Relaxed structures: amorphous Si61Y39 oxynitride with 52% N

A learned potential made each cell by melting and quenching, and DFT then relaxed it at 0 K.

A cell of the glass, with its volume free (N30O27Si24Y16), relaxed in r2SCAN+rVV10:
97
Lattice="10.6465 0 0 0 10.6465 0 0 0 10.6465" pbc="T T T"
Si 8.984 5.536 0.234
Y 5.246 5.764 0.272
N 9.996 8.975 0.426
Y 4.22 9.098 0.612
N 2.763 1.826 0.823
N 10.611 1.129 0.855
O 10.418 5.963 0.912
N 7.551 6.121 0.987
Si 0.89 8.578 1.059
Y 5.091 1.821 1.25
Si 2.533 3.524 1.169
O 7.664 0.224 1.26
N 1.979 9.83 1.443
Y 8.794 2.469 1.453
Si 1.56 0.855 1.57
O 4.721 7.256 1.736
O 4.048 3.99 1.782
Y 8.482 8.972 2.262
O 4.996 10.423 2.297
O 6.635 2.823 2.466
O 0.82 7.771 2.453
N 1.465 3.856 2.565
Si 7.689 5.784 2.624
N 8.794 4.485 2.745
Y 0.112 5.85 3.042
Si 5.063 6.975 3.297
N 1.653 1.09 3.354
N 6.118 5.465 3.377
O 8.471 6.989 3.476
O 9.76 9.751 3.73
Si 1.004 2.611 3.764
Si 6.209 3.684 3.775
Y 1.612 9.413 3.759
Si 5.205 9.822 3.803
N 9.928 2.391 3.946
Y 3.31 4.502 3.921
N 6.001 8.312 3.851
N 3.556 6.733 3.97
Si 8.997 3.752 4.246
O 4.847 3.014 4.413
O 3.724 9.946 4.507
O 6.173 0.261 4.644
N 7.458 3.525 4.976
O 9.917 4.877 5.058
Y 9.454 0.605 5.198
N 1.833 3.091 5.2
N 1.468 7.695 5.302
Y 3.445 1.36 5.372
Si 2.991 7.002 5.545
Y 7.161 7.274 5.612
N 2.962 5.311 6.186
Si 6.508 0.202 6.267
N 5.87 5.311 6.396
O 7.828 1.081 6.549
Si 6.962 4.087 6.508
N 9.558 7.115 6.512
Si 0.398 7.956 6.531
Si 9.872 5.407 6.641
O 6.968 9.312 6.633
O 10.593 9.652 6.566
Si 1.904 3.98 6.687
N 4.222 7.476 6.679
O 2.246 0.334 6.95
O 5.075 0.517 7.01
Si 4.404 5.801 7.045
O 10.454 1.463 7.178
N 8.388 4.723 7.275
Si 0.746 0.2 7.505
N 0.511 4.674 7.451
O 6.6 2.944 7.672
N 2.827 3.033 7.81
O 7.139 7.224 8.007
N 0.972 7.765 8.118
Y 5.295 8.746 8.177
Y 8.953 2.406 8.469
Si 7.785 5.807 8.501
O 4.117 5.369 8.626
Y 9.1 8.464 8.602
Y 3.685 1.043 8.803
Si 3.398 3.939 9.131
Si 1.753 8.843 9.12
O 3.261 9.448 9.081
N 0.746 10.291 9.126
Si 6.268 3.21 9.275
N 8.686 0.095 9.41
O 6.725 4.838 9.355
N 9.122 6.333 9.37
Y 0.828 5.831 9.495
N 4.707 3.025 9.781
O 5.106 7.602 9.921
N 5.595 10.612 10.001
N 7.261 2.216 10.198
Si 7.212 0.465 10.305
O 9.254 3.941 10.438
N 2.372 4.458 10.389
Si 10.132 10.576 10.4
O 1.794 7.838 10.495

A cell of the glass, with its volume free (N30O29Si25Y16), relaxed in r2SCAN+rVV10:
100
Lattice="10.9132 0 0 0 10.9132 0 0 0 10.9132" pbc="T T T"
N 1.631 1.224 0.183
N 3.667 5.998 0.189
Si 4.59 3.098 0.268
N 7.948 8.237 0.341
O 10.45 6.608 0.373
Si 0.74 2.718 0.453
Si 7.003 6.911 0.621
Si 7.366 4.052 0.834
N 1.706 4.072 0.896
Si 7.535 9.742 0.914
O 4.065 0.026 1.022
N 5.647 4.263 0.964
N 8.1 5.633 1.001
O 1.696 8.836 0.962
Y 3.877 8.769 1.281
Si 2.838 0.972 1.486
Si 4.738 5.634 1.528
O 10.526 2.14 1.558
N 3.698 2.532 1.685
Si 9.656 6.054 1.734
Y 0.279 10.31 1.686
N 7.927 2.756 1.808
N 5.732 6.987 1.776
N 8.784 10.543 1.76
O 6.201 9.837 1.869
Y 5.913 1.146 2.091
Si 2.694 3.853 2.341
Si 9.447 3.126 2.55
N 10.131 4.65 2.476
N 3.643 5.219 2.777
N 2.099 0.329 2.864
O 9.774 7.176 2.995
Si 8.631 10.319 3.405
O 1.739 3.419 3.535
N 3.646 8.065 3.473
O 8.089 8.84 3.899
Si 3.381 6.456 4.017
Y 5.966 7.706 4.034
N 7.553 0.607 4.116
O 4.892 0.797 4.075
N 9.71 2.661 4.149
N 10.087 10.807 4.175
Si 8.891 7.451 4.375
Y 1.025 1.575 4.454
Y 3.339 10.005 4.557
Y 0.158 4.699 4.675
O 1.949 6.147 4.743
Si 9.076 1.269 4.79
N 7.732 6.391 4.885
Si 6.119 0.306 5.01
O 4.552 6.298 5.203
N 5.716 9.637 5.472
O 9.867 7.947 5.659
O 0.797 3.15 6.007
N 1.781 10.817 5.952
N 9.19 1.031 6.444
O 6.35 1.126 6.462
Y 10.647 10.114 6.473
O 0.149 5.867 6.74
Y 7.007 5.805 6.858
Y 2.537 6.319 6.901
O 3.215 8.376 7.149
Si 6.139 9.267 7.068
Si 7.796 0.787 7.218
O 3.194 4.226 7.189
Si 10.202 7.175 7.17
O 6.36 7.765 7.448
Si 2.118 0.479 7.507
O 3.282 1.62 7.546
O 7.59 10.069 7.583
O 8.422 4.191 7.736
Y 1.318 3.254 7.984
N 5.815 3.549 8.082
O 8.865 6.75 8.071
N 10.849 8.416 8.105
O 5.037 10.009 8.098
N 0.688 1.064 8.249
Si 4.327 4.246 8.333
O 4.464 5.916 8.405
Si 3.602 9.168 8.502
O 7.601 1.646 8.596
Y 5.052 1.286 8.673
Si 7.386 3.353 8.651
N 2.458 10.345 8.916
N 1.452 5.548 9.274
Y 8.859 8.986 9.343
Si 1.019 0.22 9.706
Y 9.65 5.121 9.665
N 3.614 3.641 9.822
Si 4.616 6.736 9.828
N 3.883 8.225 9.841
O 10.748 3.107 10.057
O 6.218 6.542 10.102
Y 1.15 7.795 10.096
N 7.928 3.61 10.206
N 10.527 10.365 10.317
O 7.469 10.659 10.445
Si 2.45 4.903 10.476
O 5.544 1.867 10.739
Y 8.858 1.427 10.817

A cell of the glass, with its volume free (N32O28Si26Y16), relaxed in r2SCAN+rVV10:
102
Lattice="11.0137 0 0 0 11.0137 0 0 0 11.0137" pbc="T T T"
N 0.481 0.556 0.053
Si 2.018 6.233 0.081
Y 1.363 9.103 0.46
N 7.989 7.833 0.757
N 7.474 10.81 0.955
N 2.987 10.882 0.994
Si 8.554 9.428 1.066
O 5.342 8.023 1.308
Y 5.146 10.434 1.436
Y 10.439 2.112 1.479
Y 5.764 3.954 1.591
O 2.084 5.82 1.721
O 5.238 1.681 1.829
Si 6.841 7.365 1.847
O 3.672 3.833 2.12
Y 2.928 1.713 2.409
Si 7.991 0.198 2.638
N 6.365 5.879 2.574
O 1.798 8.745 2.552
N 9.069 9.854 2.689
Si 2.333 4.551 2.757
N 8.858 1.607 2.946
N 1.093 3.348 2.863
Y 3.586 7.208 2.952
Si 5.767 1.632 3.445
N 7.171 8.116 3.401
N 6.534 0.107 3.544
O 4.034 9.523 3.5
N 6.654 3.102 3.688
Si 2.397 9.604 3.784
O 9.8 7.468 3.875
Si 8.766 8.688 3.863
O 9.54 3.873 4.006
Si 8.314 2.715 4.138
N 2.957 5.339 4.135
Si 6.615 6.627 4.113
O 1.821 0.071 4.185
N 4.248 1.607 4.189
Si 0.164 3.513 4.369
O 5.113 7.077 4.644
O 2.175 8.532 4.977
Y 5.909 9.368 4.971
N 0.318 2.122 5.284
Y 5.027 4.321 5.31
N 0.52 4.865 5.326
O 8.421 9.292 5.366
N 7.482 6.11 5.466
Y 9.844 6.239 5.534
Si 1.338 0.867 5.644
Si 2.134 5.231 5.667
Si 4.372 1.227 5.818
N 8.375 2.336 5.858
O 4.908 10.747 6.312
N 5.493 2.342 6.386
Si 1.662 7.993 6.439
N 2.805 1.315 6.51
N 3.087 4.088 6.519
O 0.01 7.974 6.53
N 2.362 6.536 6.739
Si 7.044 2.363 6.82
N 0.476 10.995 6.824
Si 6.792 6.565 6.966
O 6.072 8.153 7.007
Y 9.604 9.685 7.197
Y 10.311 2.24 7.375
O 2.388 9.117 7.441
Si 2.673 2.748 7.463
N 5.779 5.306 7.453
Si 1.353 10.247 8.119
Y 3.639 5.544 8.278
O 7.303 2.487 8.394
N 1.276 2.847 8.408
N 7.85 7.068 8.354
Y 4.32 10.192 8.398
O 3.968 2.917 8.548
O 7.499 9.92 8.484
O 9.514 3.948 8.597
Si 6.785 8.451 8.566
O 9.547 0.577 8.974
N 0.156 9.447 8.992
N 2.44 10.929 9.223
Y 6.937 4.735 9.296
N 5.428 8.555 9.599
O 5.105 0.795 9.863
Y 7.499 0.89 9.937
Si 1.629 3.465 9.947
Si 4.382 2.291 9.995
N 2.321 4.986 10.042
Si 10.468 10.646 10.008
Si 9.608 3.85 10.196
Y 9.547 7.287 10.214
O 5.616 3.241 10.511
O 5.475 5.964 10.576
Si 2.185 0.672 10.717
O 8.821 5.183 10.702
N 2.772 2.317 10.781
O 0.14 3.592 10.791
Si 4.824 7.463 10.752
O 8.829 2.581 10.922
O 0.563 6.985 10.983
N 3.145 7.518 10.973
N 9.796 9.481 11.004

A cell of the glass, with its volume free (N30O29Si25Y16), relaxed in r2SCAN+rVV10:
100
Lattice="10.8702 0 0 0 10.8702 0 0 0 10.8702" pbc="T T T"
O 6.659 9.049 0.082
O 0.39 10.632 0.336
Y 4.996 5.018 0.565
O 2.961 1.005 0.656
Si 9.668 10.385 0.77
Si 0.997 4.228 1.013
N 2.651 3.723 1.141
Y 8.821 2.934 1.311
Y 0.779 7.558 1.311
Y 4.803 10.614 1.288
N 9.266 8.768 1.35
Si 7.513 8.649 1.471
O 0.163 2.93 1.573
O 6.854 7.214 1.817
O 6.593 4.227 1.87
N 9.601 0.46 2.248
Y 1.083 0.926 2.158
O 0.866 5.321 2.247
N 6.911 10.045 2.414
N 4.649 2.417 2.683
Si 3.288 3.505 2.743
O 9.134 4.815 2.74
N 2.869 7.732 2.679
N 7.438 1.978 2.782
O 1.024 9.559 2.797
O 3.911 5.091 2.941
Si 8.004 0.445 2.96
Si 6.218 3.056 3.015
N 3.493 10.613 3.274
Si 10.525 5.319 3.439
Y 7.18 5.881 3.457
O 10.569 7.003 3.475
Si 2.504 9.195 3.515
Si 3.659 6.607 3.672
Y 9.859 9.153 3.721
N 2.384 2.414 3.767
Si 3.842 1.335 3.89
O 7.855 8.035 4.213
O 5.058 7.271 4.341
O 6.24 3.972 4.385
Y 6.16 9.489 4.542
N 8.253 10.788 4.583
N 0.037 4.682 4.962
O 2.866 6.199 5.031
N 4.81 1.376 5.241
N 2.181 8.899 5.198
O 8.07 5.982 5.59
Y 0.813 6.788 5.618
N 0.131 0.152 5.709
Si 9.263 0.604 5.685
Si 8.3 7.564 5.727
Y 1.401 2.665 5.879
O 9.807 8.062 5.896
O 9.162 2.12 6.241
Si 1.691 10.171 6.196
Y 5.145 3.485 6.337
Y 9.135 4.303 6.437
Y 3.828 7.573 6.518
N 5.095 9.832 6.596
Si 4.428 0.593 6.731
O 7.184 8.28 6.67
N 2.679 0.496 6.847
O 2.957 3.654 6.776
O 8.963 10.579 7.112
O 7.052 4 7.307
Si 10.564 10.535 7.428
O 4.635 5.648 7.508
N 0.798 9.327 7.593
N 1.645 6.596 7.659
Si 6.194 9.145 7.669
N 5.229 1.652 7.855
O 0.328 3.705 8.026
N 10.842 0.865 8.508
Si 1.392 7.988 8.522
O 2.948 8.71 8.512
Y 8.514 1.412 8.645
Y 2.539 4.737 8.605
N 8.958 5.111 8.634
N 5.378 8.004 8.626
O 7.022 10.166 8.594
Si 7.395 4.467 8.844
Si 5.257 6.304 8.888
Si 0.365 2.335 9.138
Si 10.246 4.475 9.446
Si 5.556 2.068 9.464
N 1.938 2.349 9.616
O 7.108 2.93 9.583
Y 1.952 10.72 9.601
N 6.396 5.461 9.707
Si 3.994 8.174 9.708
N 9.847 2.876 9.976
N 3.891 6.497 10.011
O 0.989 8.169 10.07
N 4.476 3.177 10.186
Si 7.033 10.452 10.219
N 8.596 0.134 10.491
N 5.853 0.748 10.488
N 0.57 5.097 10.488
Si 3.072 2.506 10.826
O 3.706 9.328 10.781

A cell of the glass, with its volume free (N30O27Si24Y16), relaxed in r2SCAN+rVV10:
97
Lattice="10.8564 0 0 0 10.8564 0 0 0 10.8564" pbc="T T T"
Si 3.706 2.151 0.315
Si 3.698 10.062 0.425
O 5.376 2.217 0.542
O 0.843 4.646 0.523
O 8.588 4.723 0.52
Y 0.652 2.402 0.789
O 3.291 5.823 0.838
O 2.174 9.792 0.949
N 7.856 2.226 0.985
O 10.492 0.447 1.334
Si 1.783 5.652 1.405
Si 8.142 8.702 1.363
O 0.859 7.044 1.47
N 2.736 2.016 1.701
Si 8.482 3.558 1.725
O 4.549 10.368 1.778
N 7.951 10.389 1.796
Y 5.464 6.202 2.037
O 6.887 7.898 1.99
N 9.783 8.752 2.192
Y 6.259 0.884 2.258
Si 9.561 10.467 2.44
O 9.605 6.197 2.796
Si 10.664 7.435 2.762
N 9.735 3.489 2.924
O 7.441 4.457 2.854
O 1.946 5.13 2.945
O 4.062 7.535 2.977
O 4.956 4.168 3.146
Y 2.653 10.758 3.081
Y 2.943 3.29 3.563
Si 9.098 4.959 3.682
Y 5.659 8.79 3.851
N 9.811 0.152 4.01
Si 6.308 3.722 3.961
N 0.705 7.627 4.129
N 4.581 0.198 4.247
N 6.636 2.106 4.151
O 6.42 6.602 4.216
O 1.648 1.721 4.415
Y 2.777 6.703 4.449
Y 10.378 2.104 4.881
N 7.426 9.652 5.028
Si 5.468 1.288 5.135
N 8.654 5.195 5.237
N 2.142 9.705 5.215
Si 9.036 10.128 5.23
Si 7.116 5.848 5.467
Si 0.787 8.591 5.489
O 4.275 2.488 5.551
N 6.116 4.381 5.608
N 3.022 4.736 5.628
N 4.531 8.075 5.813
Si 4.537 4.058 6.103
N 10.189 9.183 6.166
Y 2.567 0.841 6.32
Si 3.117 8.859 6.389
Si 7.078 10.342 6.563
N 6.026 0.868 6.693
N 1.774 7.685 6.655
N 8.685 0.255 6.757
O 6.832 6.722 6.842
N 0.469 0.819 7.049
O 9.853 3.006 7.007
Si 5.637 7.848 7.106
Si 2.451 4.355 7.22
O 1.716 2.893 7.27
Si 10.224 10.453 7.43
Y 7.678 2.406 7.563
O 4.127 4.071 7.706
N 6.571 9.172 7.714
N 3.448 9.762 7.785
Si 0.214 2.281 7.901
Si 1.399 7 8.205
N 1.725 5.331 8.323
O 4.64 7.261 8.337
Y 8.634 8.007 8.566
O 10.7 7.051 8.757
Y 5.297 10.806 8.834
Si 3.635 8.505 9.03
N 10.22 9.906 8.983
O 8.4 5.882 9.176
N 7.12 1.058 9.429
N 6.926 3.661 9.398
N 10.751 2.552 9.531
N 2.219 7.752 9.48
Y 10.452 4.901 9.55
Y 3.985 5.348 9.706
O 3.311 3.334 10.188
Si 7.412 5.075 10.162
N 4.575 9.111 10.255
O 3.642 0.675 10.382
Y 8.874 0.162 10.459
Si 6.817 2.361 10.467
N 8.608 8.634 10.621
Y 0.439 8.744 10.654
O 6.056 5.742 10.777

A cell of the glass, with its volume free (N29O27Si24Y15), relaxed in r2SCAN+rVV10:
95
Lattice="10.6667 0 0 0 10.6667 0 0 0 10.6667" pbc="T T T"
O 7.827 7.158 0.069
N 0.216 8.027 0.365
Y 2.629 7.387 0.457
Si 9.422 1.298 0.723
Y 0.454 4.441 0.672
Y 1.72 1.208 0.909
N 5.392 3.676 0.871
Si 4.649 2.191 1.027
N 5.994 1.102 1.144
O 4.574 6.515 1.201
N 10.529 2.392 1.502
Y 7.568 3.238 1.588
Y 8.916 8.774 1.584
Si 5.091 5.054 1.767
N 6.657 9.155 2.027
N 8.516 0.651 2.07
O 6.673 5.461 2.123
N 1.769 6.03 2.187
Si 6.879 0.158 2.33
O 3.581 2.108 2.358
O 9.012 6.601 2.648
O 1.736 10.522 2.607
N 4.063 4.546 3.118
Si 7.842 5.649 3.282
Si 2.94 5.837 3.387
Y 10.379 0.69 3.619
N 8.339 4.076 3.553
N 9.702 9.148 3.647
O 6.441 0.725 3.825
Si 3.596 3.024 3.772
Y 0.237 7.04 3.782
Y 5.833 8.19 3.782
O 4.082 6.948 4.019
N 4.217 9.93 4.043
Si 2.52 9.982 3.977
O 1.837 8.523 4.362
O 7.087 6.336 4.528
Si 5.12 0.48 4.787
N 2.139 3.128 4.763
O 10.606 4.755 4.811
N 4.254 1.968 5.031
Si 9.207 3.778 4.958
N 2.264 5.887 5.005
N 9.563 2.15 5.139
N 1.786 0.327 5.177
Si 9.022 9.021 5.185
N 7.351 8.791 5.422
Si 1.417 4.503 5.498
Si 2.588 1.686 5.71
Si 3.85 6.526 5.687
O 9.742 7.607 5.844
O 4.672 5.206 6.079
N 9.777 10.233 6.21
N 5.642 0.053 6.443
O 8.624 4.436 6.372
Y 1.078 9.117 6.409
Si 9.501 1.217 6.51
N 4.891 7.846 6.493
Y 7.793 6.485 6.6
Si 6.2 9.047 6.617
O 6.407 2.784 7.228
N 1.425 4.381 7.236
Y 4.445 3.564 7.331
O 2.773 6.83 7.33
N 2.618 1.907 7.442
O 2.967 9.445 7.393
Si 6.5 1.158 7.481
N 8.185 1.068 7.586
O 10.496 2.081 7.641
Si 3.799 8.112 7.846
O 6.989 8.595 8.007
Si 1.275 2.805 8.064
Si 2.269 5.48 8.309
Y 8.352 3.294 8.37
Y 8.859 9.751 8.508
N 0.35 8.821 8.615
O 7.308 5.358 8.669
O 9.438 6.687 8.794
Y 3.671 0.19 8.91
O 3.607 4.808 8.852
N 5.8 0.912 9.009
Si 0.165 7.314 9.437
N 4.157 8.289 9.451
N 1.359 6.119 9.578
O 1.179 3.066 9.666
Si 8.307 5.969 9.789
Si 0.62 9.505 10.196
Si 6.879 0.878 10.299
O 7.528 10.012 10.284
N 8.193 2.009 10.36
O 2.174 9.949 10.45
N 10.29 0.101 10.559
O 3.6 1.701 10.558
O 9.023 4.719 10.568
Y 6.037 8.299 10.597
